Relaxed point defects in Zn7TeSe7Be (P3m1)

Each is one defect in a periodic cell, named by the atoms that it adds and removes. Nearby atoms may have rearranged, and its site needn't be the most stable one. Unless it was free, the lattice is the bulk crystal's, which may come from another functional.

Be in place of one Se atom (Be8Se48Te7Zn49, charge -1, atomic moments summing to 0.6 μB), relaxed in r2SCAN:
112
Lattice="-7.9983 -6.9267 0 -9.9979 3.4634 0 -1.9996 3.4634 -26.3254" pbc="T T T"
Zn -8.755 2.373 -26.24
Zn -11.435 2.706 -26.121
Te -9.982 -1.115 -23.826
Te -13.994 -1.15 -23.704
Te -15.97 2.328 -23.722
Te -8.01 2.319 -23.666
Te -3.992 2.328 -23.69
Te -9.993 5.804 -23.706
Te -11.991 2.347 -23.571
Zn -11.939 -2.256 -22.66
Zn -8.027 -2.246 -22.665
Zn -9.976 1.127 -22.569
Zn -14.023 1.152 -22.598
Zn -5.976 1.167 -22.617
Zn -8.001 4.639 -22.607
Zn -11.978 4.675 -22.565
Se -11.989 -2.299 -20.187
Se -7.998 -2.294 -20.191
Se -5.999 1.165 -20.161
Se -7.994 4.627 -20.153
Se -9.995 1.146 -20.125
Se -13.999 1.162 -20.148
Se -11.992 4.639 -20.123
Zn -13.985 -1.159 -19.339
Zn -9.997 -1.171 -19.324
Zn -6.011 -1.15 -19.34
Zn -17.985 -1.135 -19.335
Zn -11.996 2.311 -19.331
Zn -7.999 2.313 -19.332
Zn -4.006 2.32 -19.333
Se -17.99 -1.151 -16.872
Se -13.998 -1.161 -16.874
Se -9.996 -1.161 -16.864
Se -5.998 -1.158 -16.876
Se -11.998 2.309 -16.865
Se -7.994 2.304 -16.87
Se -4 2.307 -16.869
Zn -15.997 -2.312 -16.04
Zn -12 -2.309 -16.039
Zn -7.99 -2.304 -16.036
Zn -13.995 1.151 -16.042
Zn -9.996 1.158 -16.042
Zn -5.992 1.151 -16.038
Zn -11.99 4.627 -16.038
Se -16.002 -2.317 -13.585
Se -12.008 -2.317 -13.586
Se -8.002 -2.314 -13.582
Se -14.002 1.144 -13.587
Se -10.009 1.143 -13.587
Se -6.008 1.149 -13.584
Se -2.006 1.15 -13.584
Zn -18.001 -1.167 -12.74
Zn -14.009 -1.168 -12.736
Zn -10.009 -1.171 -12.744
Zn -6.001 -1.164 -12.741
Zn -12.007 2.296 -12.742
Zn -8.017 2.294 -12.743
Zn -4.008 2.298 -12.74
Se -8.003 -4.643 -10.283
Se -14.001 -1.171 -10.282
Se -10.005 -1.172 -10.288
Se -6.005 -1.175 -10.285
Se -12.008 2.287 -10.286
Se -8.003 2.286 -10.286
Se -4.009 2.288 -10.283
Be -15.988 -2.325 -9.615
Be -12 -2.321 -9.613
Be -8.003 -2.321 -9.615
Be -14.006 1.144 -9.606
Be -10.006 1.147 -9.613
Be -6.002 1.138 -9.604
Be -2.014 1.137 -9.613
Se -15.975 -2.333 -7.392
Se -12.003 -2.335 -7.389
Se -8.01 -2.34 -7.397
Se -14.014 1.132 -7.38
Se -10.018 1.139 -7.389
Se -5.999 1.123 -7.376
Se -2.018 1.127 -7.388
Zn -7.998 -4.665 -6.566
Zn -12.006 -4.637 -6.502
Zn -13.983 -1.173 -6.506
Zn -10.007 -1.178 -6.541
Zn -6.027 -1.193 -6.505
Zn -12.021 2.278 -6.511
Zn -8.012 2.275 -6.547
Se -7.956 -4.743 -4.159
Se -11.997 -4.643 -4.068
Se -13.93 -1.184 -4.074
Se -9.932 -1.196 -4.127
Se -6.045 -1.229 -4.08
Se -12.019 2.248 -4.08
Se -7.987 2.25 -4.115
Zn -9.978 -5.816 -3.273
Zn -15.925 -2.365 -3.293
Zn -9.99 1.102 -3.271
Zn -5.998 1.085 -3.251
Zn -11.901 -2.309 -3.215
Zn -4.037 -2.326 -3.201
Zn -7.988 -2.503 -3.11
Be -8.42 -2.384 -0.922
Se -15.793 -2.28 -0.861
Se -9.939 -5.761 -0.839
Se -11.616 -2.225 -0.772
Se -4.257 -2.239 -0.774
Se -6 1.163 -0.802
Se -10.09 1.33 -0.825
Zn -7.805 -4.423 -0.361
Zn -11.937 -4.567 -0.052
Zn -13.763 -1.074 -0.063
Zn -8.001 2.382 -0.051
Zn -2.208 -1.115 -0.02

Be in place of one Se atom (Be8Se48Te7Zn49, charge -3, atomic moments summing to 0.5 μB), loosely relaxed in r2SCAN:
112
Lattice="-7.9983 -6.9267 0 -9.9979 3.4634 0 -1.9996 3.4634 -26.3254" pbc="T T T"
Te -10.008 -1.062 -23.876
Te -8.022 2.382 -23.806
Te -14.002 -1.095 -23.686
Te -16.029 2.369 -23.684
Te -4.007 2.385 -23.671
Te -10.016 5.823 -23.685
Te -12.046 2.385 -23.643
Zn -11.92 -2.191 -22.68
Zn -8.092 -2.216 -22.678
Zn -10 1.218 -22.682
Zn -6.069 1.263 -22.67
Zn -8.001 4.629 -22.656
Zn -14.014 1.233 -22.605
Zn -12.016 4.665 -22.598
Se -12.003 -2.259 -20.176
Se -8.015 -2.261 -20.17
Se -10.002 1.188 -20.181
Se -6.005 1.2 -20.17
Se -8.009 4.661 -20.159
Se -14.014 1.191 -20.128
Se -11.999 4.679 -20.12
Zn -14.004 -1.13 -19.36
Zn -10.011 -1.119 -19.362
Zn -6.022 -1.111 -19.367
Zn -11.996 2.345 -19.385
Zn -8.009 2.342 -19.383
Zn -4.016 2.359 -19.365
Zn -17.993 -1.1 -19.346
Se -17.994 -1.126 -16.857
Se -13.997 -1.135 -16.865
Se -9.992 -1.134 -16.873
Se -5.999 -1.126 -16.87
Se -11.993 2.327 -16.88
Se -7.999 2.324 -16.88
Se -4.003 2.336 -16.87
Zn -15.998 -2.292 -16.044
Zn -11.991 -2.279 -16.045
Zn -7.991 -2.277 -16.037
Zn -13.992 1.182 -16.045
Zn -9.998 1.176 -16.044
Zn -5.994 1.185 -16.034
Zn -11.998 4.642 -16.049
Se -15.996 -2.304 -13.58
Se -11.991 -2.301 -13.58
Se -7.992 -2.303 -13.577
Se -13.999 1.156 -13.58
Se -10 1.156 -13.581
Se -5.997 1.163 -13.571
Se -2.001 1.157 -13.582
Zn -17.998 -1.157 -12.728
Zn -13.998 -1.16 -12.724
Zn -9.989 -1.158 -12.725
Zn -5.997 -1.153 -12.723
Zn -12.004 2.303 -12.727
Zn -8.007 2.307 -12.727
Zn -3.996 2.312 -12.724
Se -7.986 -4.629 -10.278
Se -13.984 -1.169 -10.275
Se -9.983 -1.168 -10.277
Se -5.988 -1.17 -10.275
Se -11.982 2.292 -10.277
Se -7.99 2.293 -10.278
Se -3.99 2.3 -10.274
Be -15.984 -2.318 -9.587
Be -11.974 -2.308 -9.577
Be -7.986 -2.312 -9.567
Be -13.984 1.147 -9.589
Be -9.981 1.136 -9.578
Be -5.987 1.145 -9.586
Be -1.984 1.151 -9.589
Se -15.985 -2.334 -7.385
Se -11.968 -2.31 -7.372
Se -7.982 -2.333 -7.367
Se -13.993 1.128 -7.388
Se -9.984 1.107 -7.373
Se -5.988 1.135 -7.384
Se -1.986 1.138 -7.389
Zn -11.991 -4.629 -6.525
Zn -13.987 -1.186 -6.499
Zn -11.988 2.274 -6.541
Zn -7.998 2.277 -6.502
Zn -7.984 -4.652 -6.441
Zn -9.961 -1.199 -6.367
Zn -5.983 -1.177 -6.435
Se -11.983 -4.614 -4.126
Se -7.979 -4.598 -4.06
Se -13.987 -1.184 -4.101
Se -11.963 2.261 -4.139
Se -7.978 2.253 -4.104
Se -9.86 -1.25 -3.974
Se -6.017 -1.213 -4.046
Zn -9.97 -5.801 -3.328
Zn -16.013 -2.357 -3.272
Zn -11.944 -2.279 -3.256
Zn -3.982 -2.304 -3.266
Zn -5.946 1.107 -3.264
Zn -9.983 1.077 -3.245
Zn -7.839 -2.414 -2.262
Se -10.128 -5.881 -0.898
Se -16.059 -2.399 -0.849
Se -12.084 -2.259 -0.827
Se -3.951 -2.335 -0.842
Se -10.009 1.122 -0.814
Se -5.952 1.189 -0.838
Zn -8.154 -4.473 -0.601
Zn -6.178 -1.25 -0.479
Zn -9.835 -1.36 -0.189
Be -7.968 -2.378 -0.102
Zn -11.996 -4.552 -0.048
Zn -14.122 -1.17 -0.047
Zn -1.979 -1.214 0
Zn -8 2.235 -0.049

Be in place of one Te atom (Be8Se49Te6Zn49, charge +2), loosely relaxed in r2SCAN:
112
Lattice="-7.9983 -6.9267 0 -9.9979 3.4634 0 -1.9996 3.4634 -26.3254" pbc="T T T"
Zn -12.048 2.254 -26.289
Zn -10.032 5.736 -26.266
Te -13.858 -1.247 -23.658
Te -8.114 2.318 -23.682
Te -16.037 2.36 -23.691
Te -3.78 2.409 -23.683
Te -17.985 -0.903 -23.627
Te -11.92 2.082 -23.634
Be -7.961 0.067 -23.182
Zn -5.843 1.383 -22.597
Zn -11.818 4.479 -22.593
Zn -11.671 -2.16 -22.532
Zn -8.748 -2.039 -22.532
Zn -10.2 0.321 -22.541
Zn -14.009 1.067 -22.482
Zn -7.997 4.798 -22.455
Se -8.073 -2.301 -20.175
Se -10.033 1.085 -20.188
Se -6.007 1.171 -20.2
Se -11.988 4.576 -20.181
Se -11.964 -2.295 -20.131
Se -14.046 1.146 -20.111
Se -8.009 4.609 -20.097
Zn -18.038 -1.152 -19.289
Zn -13.991 -1.171 -19.261
Zn -6.065 -1.147 -19.316
Zn -12.004 2.275 -19.298
Zn -8.04 2.262 -19.318
Zn -3.977 2.289 -19.319
Zn -9.993 -1.152 -19.157
Se -18.007 -1.154 -16.872
Se -6.021 -1.163 -16.891
Se -12.007 2.301 -16.878
Se -8.024 2.294 -16.892
Se -4.015 2.296 -16.892
Se -13.998 -1.166 -16.85
Se -10.014 -1.164 -16.774
Zn -16.008 -2.318 -16.029
Zn -12.018 -2.335 -15.983
Zn -7.995 -2.316 -15.99
Zn -6.02 1.149 -16.033
Zn -14.007 1.158 -16.027
Zn -10.016 1.168 -15.991
Zn -12.006 4.619 -16.029
Se -16.021 -2.321 -13.593
Se -12.026 -2.327 -13.561
Se -8.016 -2.319 -13.565
Se -14.022 1.148 -13.591
Se -10.023 1.149 -13.566
Se -6.029 1.145 -13.599
Se -2.03 1.15 -13.593
Zn -18.022 -1.176 -12.745
Zn -14.032 -1.167 -12.745
Zn -10.024 -1.171 -12.742
Zn -6.019 -1.162 -12.743
Zn -12.029 2.3 -12.745
Zn -8.025 2.296 -12.744
Zn -4.035 2.285 -12.738
Se -8.024 -4.641 -10.286
Se -14.029 -1.17 -10.289
Se -10.024 -1.175 -10.287
Se -6.024 -1.171 -10.287
Se -12.025 2.29 -10.29
Se -8.023 2.291 -10.291
Se -4.026 2.286 -10.284
Be -12.024 -2.32 -9.653
Be -10.02 1.141 -9.65
Be -16.023 -2.322 -9.644
Be -8.024 -2.321 -9.647
Be -14.023 1.146 -9.647
Be -6.025 1.143 -9.648
Be -2.025 1.14 -9.643
Se -16.031 -2.327 -7.389
Se -12.027 -2.329 -7.405
Se -8.027 -2.324 -7.393
Se -14.027 1.136 -7.397
Se -10.021 1.141 -7.402
Se -6.032 1.131 -7.4
Se -2.03 1.138 -7.389
Zn -12.04 -4.64 -6.6
Zn -8.031 -4.634 -6.588
Zn -14.026 -1.179 -6.602
Zn -10.035 -1.172 -6.605
Zn -6.027 -1.176 -6.587
Zn -12.023 2.279 -6.597
Zn -8.027 2.283 -6.586
Se -12.039 -4.623 -4.117
Se -8.017 -4.633 -4.083
Se -14.011 -1.165 -4.119
Se -10.026 -1.169 -4.122
Se -6.011 -1.15 -4.107
Se -12.001 2.279 -4.115
Se -8.022 2.268 -4.106
Zn -10.052 -5.795 -3.362
Zn -15.986 -2.348 -3.352
Zn -8.015 -2.282 -3.351
Zn -12.013 -2.318 -3.318
Zn -4.013 -2.311 -3.341
Zn -10.011 1.126 -3.287
Zn -6.018 1.154 -3.279
Se -10.058 -5.802 -0.857
Se -15.975 -2.351 -0.84
Se -12.033 -2.314 -0.815
Se -8.008 -2.268 -0.839
Se -3.971 -2.285 -0.835
Se -9.989 1.106 -0.789
Se -6.02 1.156 -0.774
Zn -8.018 -4.632 -0.686
Zn -5.969 -1.175 -0.063
Zn -14.016 -1.115 -0.08
Zn -12.026 -4.606 0.002
Zn -1.955 -1.171 -0.009

Be in place of one Te atom (Be8Se49Te6Zn49, charge -2), loosely relaxed in r2SCAN:
112
Lattice="-7.9983 -6.9267 0 -9.9979 3.4634 0 -1.9996 3.4634 -26.3254" pbc="T T T"
Zn -16.107 2.262 -26.303
Zn -12.007 2.293 -26.297
Zn -8.071 2.268 -26.264
Zn -9.965 5.778 -26.306
Zn -13.939 -1.192 -26.241
Zn -3.999 2.324 -26.239
Zn -9.957 -1.216 -25.835
Be -9.22 -0.925 -23.789
Te -16.536 2.297 -23.677
Te -12.236 2.301 -23.681
Te -9.811 5.682 -23.684
Te -13.675 -1.217 -23.619
Te -8.204 2.241 -23.639
Te -3.961 2.489 -23.633
Zn -11.051 -1.712 -22.815
Zn -10.301 0.744 -22.754
Zn -14.36 1.113 -22.735
Zn -6.001 1.195 -22.747
Zn -11.958 4.633 -22.723
Zn -7.759 4.538 -22.612
Zn -8.761 -2.645 -22.471
Se -11.96 -2.258 -20.245
Se -14.053 1.162 -20.227
Se -10.036 1.17 -20.17
Se -6.009 1.164 -20.217
Se -11.992 4.627 -20.214
Se -7.974 4.614 -20.155
Se -8.035 -2.338 -20.082
Zn -4.005 2.363 -19.458
Zn -13.949 -1.159 -19.399
Zn -6.025 -1.146 -19.397
Zn -12.026 2.305 -19.414
Zn -8.031 2.282 -19.399
Zn -18 -1.183 -19.339
Zn -10.034 -1.129 -19.317
Se -17.99 -1.169 -16.858
Se -13.994 -1.154 -16.894
Se -6.001 -1.151 -16.896
Se -12.019 2.315 -16.904
Se -8.003 2.302 -16.896
Se -4 2.319 -16.932
Se -10.008 -1.151 -16.838
Zn -15.982 -2.318 -16.073
Zn -12.009 -2.314 -16.064
Zn -7.993 -2.303 -16.073
Zn -14 1.155 -16.076
Zn -10.014 1.174 -16.08
Zn -5.987 1.168 -16.097
Zn -12.011 4.628 -16.085
Se -15.996 -2.311 -13.591
Se -12.005 -2.308 -13.585
Se -7.996 -2.31 -13.588
Se -14.001 1.157 -13.594
Se -10.004 1.16 -13.593
Se -5.997 1.16 -13.606
Se -2.006 1.158 -13.601
Zn -10.002 -1.159 -12.756
Zn -12.005 2.308 -12.752
Zn -8.002 2.3 -12.753
Zn -18 -1.165 -12.748
Zn -14.006 -1.156 -12.746
Zn -6.001 -1.149 -12.749
Zn -4.001 2.306 -12.749
Se -7.994 -4.622 -10.279
Se -13.993 -1.155 -10.281
Se -9.997 -1.155 -10.286
Se -5.993 -1.155 -10.282
Se -11.995 2.308 -10.286
Se -7.994 2.305 -10.285
Se -3.995 2.305 -10.283
Be -15.989 -2.305 -9.612
Be -11.991 -2.304 -9.615
Be -7.994 -2.298 -9.616
Be -13.989 1.165 -9.613
Be -9.995 1.16 -9.614
Be -5.989 1.16 -9.613
Be -1.995 1.16 -9.611
Se -15.997 -2.308 -7.386
Se -11.995 -2.317 -7.389
Se -7.995 -2.3 -7.389
Se -10.005 1.147 -7.386
Se -13.997 1.159 -7.386
Se -5.989 1.154 -7.387
Se -1.995 1.15 -7.384
Zn -11.99 -4.626 -6.504
Zn -8.001 -4.615 -6.515
Zn -13.994 -1.157 -6.528
Zn -10.004 -1.165 -6.51
Zn -5.996 -1.154 -6.507
Zn -12 2.301 -6.502
Zn -8.002 2.292 -6.539
Se -11.984 -4.618 -4.081
Se -7.99 -4.612 -4.106
Se -5.995 -1.162 -4.083
Se -13.982 -1.145 -4.104
Se -10.011 -1.147 -4.088
Se -11.988 2.312 -4.079
Se -7.982 2.278 -4.115
Zn -15.978 -2.326 -3.274
Zn -9.969 -5.759 -3.198
Zn -12.004 -2.309 -3.206
Zn -8.013 -2.293 -3.207
Zn -3.988 -2.3 -3.201
Zn -5.976 1.147 -3.21
Zn -9.986 1.165 -3.207
Se -16.042 -2.351 -0.891
Se -9.928 -5.756 -0.79
Se -12.047 -2.318 -0.777
Se -8.039 -2.35 -0.813
Se -4.013 -2.313 -0.776
Se -5.956 1.132 -0.787
Se -9.993 1.157 -0.787

Be in place of one Te atom (Be8Se49Te6Zn49, charge +1, atomic moments summing to 0.6 μB), loosely relaxed in r2SCAN:
112
Lattice="-7.9983 -6.9267 0 -9.9979 3.4634 0 -1.9996 3.4634 -26.3254" pbc="T T T"
Zn -14.017 -1.133 -26.253
Zn -3.932 2.297 -26.311
Zn -12.002 2.263 -26.246
Zn -10.014 5.754 -26.213
Te -16 2.386 -23.74
Te -8.048 2.352 -23.733
Te -3.769 2.434 -23.682
Te -13.842 -1.232 -23.622
Te -17.981 -0.841 -23.598
Te -11.84 2.074 -23.612
Be -7.916 0.101 -23.075
Zn -5.815 1.385 -22.66
Zn -11.809 4.492 -22.63
Zn -11.549 -2.08 -22.545
Zn -8.903 -1.958 -22.478
Zn -10.176 0.22 -22.491
Zn -14.001 1.119 -22.536
Zn -8 4.775 -22.509
Se -10.087 1.057 -20.152
Se -6.048 1.133 -20.239
Se -12.038 4.558 -20.193
Se -12.049 -2.348 -20.118
Se -8.132 -2.327 -20.149
Se -14.085 1.121 -20.138
Se -8.063 4.579 -20.127
Zn -6.108 -1.181 -19.36
Zn -8.076 2.231 -19.36
Zn -18.083 -1.181 -19.317
Zn -14.045 -1.204 -19.301
Zn -12.059 2.257 -19.321
Zn -4.035 2.261 -19.326
Zn -10.088 -1.203 -19.17
Se -18.04 -1.178 -16.876
Se -14.038 -1.179 -16.863
Se -6.037 -1.171 -16.909
Se -12.031 2.282 -16.878
Se -8.031 2.279 -16.907
Se -4.039 2.278 -16.885
Se -10.036 -1.186 -16.771
Zn -16.041 -2.337 -16.04
Zn -12.05 -2.343 -16.011
Zn -8.002 -2.333 -16.022
Zn -14.032 1.142 -16.039
Zn -6.033 1.133 -16.037
Zn -10.021 1.154 -16.024
Zn -12.038 4.597 -16.035
Se -16.03 -2.329 -13.592
Se -12.032 -2.333 -13.568
Se -8.023 -2.326 -13.577
Se -14.028 1.142 -13.59
Se -10.027 1.146 -13.579
Se -6.034 1.134 -13.592
Se -2.034 1.144 -13.588
Zn -18.027 -1.178 -12.747
Zn -14.037 -1.175 -12.749
Zn -10.028 -1.172 -12.749
Zn -6.028 -1.173 -12.744
Zn -12.031 2.292 -12.747
Zn -8.028 2.288 -12.746
Zn -4.039 2.281 -12.74
Se -8.02 -4.64 -10.284
Se -14.025 -1.17 -10.288
Se -10.02 -1.174 -10.287
Se -6.021 -1.171 -10.283
Se -12.021 2.291 -10.287
Se -8.02 2.293 -10.289
Se -4.022 2.286 -10.282
Be -16.017 -2.319 -9.638
Be -12.018 -2.319 -9.647
Be -8.019 -2.319 -9.641
Be -14.017 1.147 -9.64
Be -10.015 1.143 -9.647
Be -6.02 1.146 -9.643
Be -2.02 1.144 -9.639
Se -16.019 -2.326 -7.388
Se -12.017 -2.323 -7.402
Se -8.019 -2.318 -7.391
Se -14.016 1.142 -7.393
Se -10.015 1.141 -7.404
Se -6.019 1.14 -7.4
Se -2.023 1.147 -7.39
Zn -12.028 -4.631 -6.576
Zn -8.02 -4.632 -6.58
Zn -14.016 -1.176 -6.581
Zn -10.025 -1.167 -6.58
Zn -6.017 -1.166 -6.575
Zn -12.011 2.292 -6.587
Zn -8.021 2.282 -6.576
Se -12.018 -4.617 -4.111
Se -8.008 -4.626 -4.096
Se -13.992 -1.162 -4.117
Se -10.015 -1.158 -4.115
Se -5.994 -1.147 -4.111
Se -11.977 2.291 -4.123
Se -8.007 2.287 -4.112
Zn -10.032 -5.791 -3.337
Zn -15.979 -2.328 -3.336
Zn -11.996 -2.314 -3.28
Zn -8.003 -2.281 -3.341
Zn -3.985 -2.303 -3.337
Zn -9.99 1.141 -3.269
Zn -6.005 1.162 -3.273
Se -7.964 -2.253 -0.85
Se -3.941 -2.265 -0.865
Se -10.04 -5.783 -0.848
Se -15.947 -2.333 -0.845
Se -11.986 -2.31 -0.805
Se -9.961 1.116 -0.786
Se -6.003 1.192 -0.792
Zn -7.993 -4.617 -0.659
Zn -13.967 -1.087 -0.067
Zn -5.918 -1.135 -0.054

Be in place of one Te atom (Be8Se49Te6Zn49, charge -1, atomic moments summing to 0.6 μB), loosely relaxed in r2SCAN:
112
Lattice="-7.9983 -6.9267 0 -9.9979 3.4634 0 -1.9996 3.4634 -26.3254" pbc="T T T"
Zn -13.952 -1.181 -26.254
Zn -12.007 2.297 -26.31
Zn -8.074 2.271 -26.306
Zn -3.99 2.351 -26.277
Zn -9.975 5.801 -26.309
Zn -9.959 -1.129 -25.923
Be -9.184 -0.918 -23.876
Te -12.204 2.239 -23.667
Te -8.212 2.213 -23.661
Te -16.459 2.343 -23.695
Te -13.719 -1.255 -23.626
Te -3.902 2.486 -23.647
Te -9.877 5.777 -23.649
Zn -11.075 -1.851 -22.895
Zn -10.263 0.748 -22.661
Zn -14.344 1.076 -22.695
Zn -5.986 1.257 -22.709
Zn -11.939 4.573 -22.672
Zn -7.847 4.55 -22.603
Zn -8.609 -2.461 -22.344
Se -11.952 -2.282 -20.266
Se -14.058 1.148 -20.221
Se -10.044 1.125 -20.178
Se -5.995 1.157 -20.221
Se -11.999 4.607 -20.197
Se -7.98 4.596 -20.16
Se -8.031 -2.336 -20.01
Zn -13.941 -1.18 -19.396
Zn -12.035 2.291 -19.393
Zn -8.024 2.266 -19.396
Zn -3.997 2.362 -19.407
Zn -18.002 -1.216 -19.319
Zn -10.063 -1.162 -19.258
Zn -6 -1.14 -19.349
Se -18 -1.176 -16.856
Se -13.997 -1.164 -16.91
Se -5.999 -1.157 -16.879
Se -12.02 2.304 -16.906
Se -8.01 2.294 -16.909
Se -4.005 2.313 -16.916
Se -10.014 -1.151 -16.815
Zn -15.985 -2.322 -16.058
Zn -13.999 1.142 -16.055
Zn -5.996 1.162 -16.072
Zn -12.021 4.615 -16.058
Zn -12.017 -2.318 -16.043
Zn -7.995 -2.307 -16.048
Zn -10.016 1.178 -16.045
Se -15.998 -2.313 -13.593
Se -12.009 -2.312 -13.582
Se -7.997 -2.312 -13.582
Se -14.003 1.152 -13.591
Se -10.007 1.159 -13.583
Se -6.002 1.158 -13.602
Se -2.01 1.154 -13.594
Zn -10.005 -1.163 -12.752
Zn -18.002 -1.167 -12.747
Zn -14.009 -1.16 -12.742
Zn -6.002 -1.152 -12.746
Zn -12.009 2.306 -12.748
Zn -8.005 2.301 -12.749
Zn -4.006 2.304 -12.745
Se -7.998 -4.624 -10.284
Se -13.997 -1.155 -10.282
Se -10 -1.155 -10.288
Se -5.995 -1.156 -10.284
Se -11.998 2.307 -10.287
Se -7.997 2.304 -10.288
Se -3.999 2.304 -10.284
Be -15.991 -2.306 -9.623
Be -11.994 -2.305 -9.621
Be -7.997 -2.298 -9.627
Be -13.991 1.165 -9.619
Be -9.997 1.161 -9.622
Be -5.992 1.16 -9.62
Be -1.999 1.158 -9.62
Se -15.997 -2.31 -7.394
Se -11.998 -2.317 -7.391
Se -7.995 -2.3 -7.396
Se -2.004 1.147 -7.388
Se -13.996 1.157 -7.387
Se -10.009 1.154 -7.39
Se -5.994 1.156 -7.389
Zn -8.004 -4.618 -6.556
Zn -8.008 2.297 -6.555
Zn -11.995 -4.626 -6.518
Zn -13.999 -1.16 -6.546
Zn -10.003 -1.16 -6.543
Zn -5.996 -1.154 -6.532
Zn -12.004 2.302 -6.511
Se -11.99 -4.624 -4.079
Se -7.989 -4.616 -4.126
Se -5.991 -1.155 -4.09
Se -13.982 -1.144 -4.105
Se -10.019 -1.147 -4.104
Se -11.994 2.319 -4.072
Se -7.985 2.29 -4.114
Zn -15.979 -2.314 -3.281
Zn -8.015 -2.296 -3.267
Zn -9.968 -5.749 -3.209
Zn -12.004 -2.316 -3.228
Zn -3.991 -2.3 -3.212
Zn -9.989 1.165 -3.234
Zn -5.988 1.153 -3.219
Se -16.046 -2.324 -0.881
Se -8.043 -2.328 -0.851
Se -9.926 -5.728 -0.785
Se -12.036 -2.314 -0.782
Se -4.006 -2.295 -0.771
Se -5.971 1.146 -0.772
Se -9.991 1.163 -0.787
Zn -14.084 -1.188 -0.027
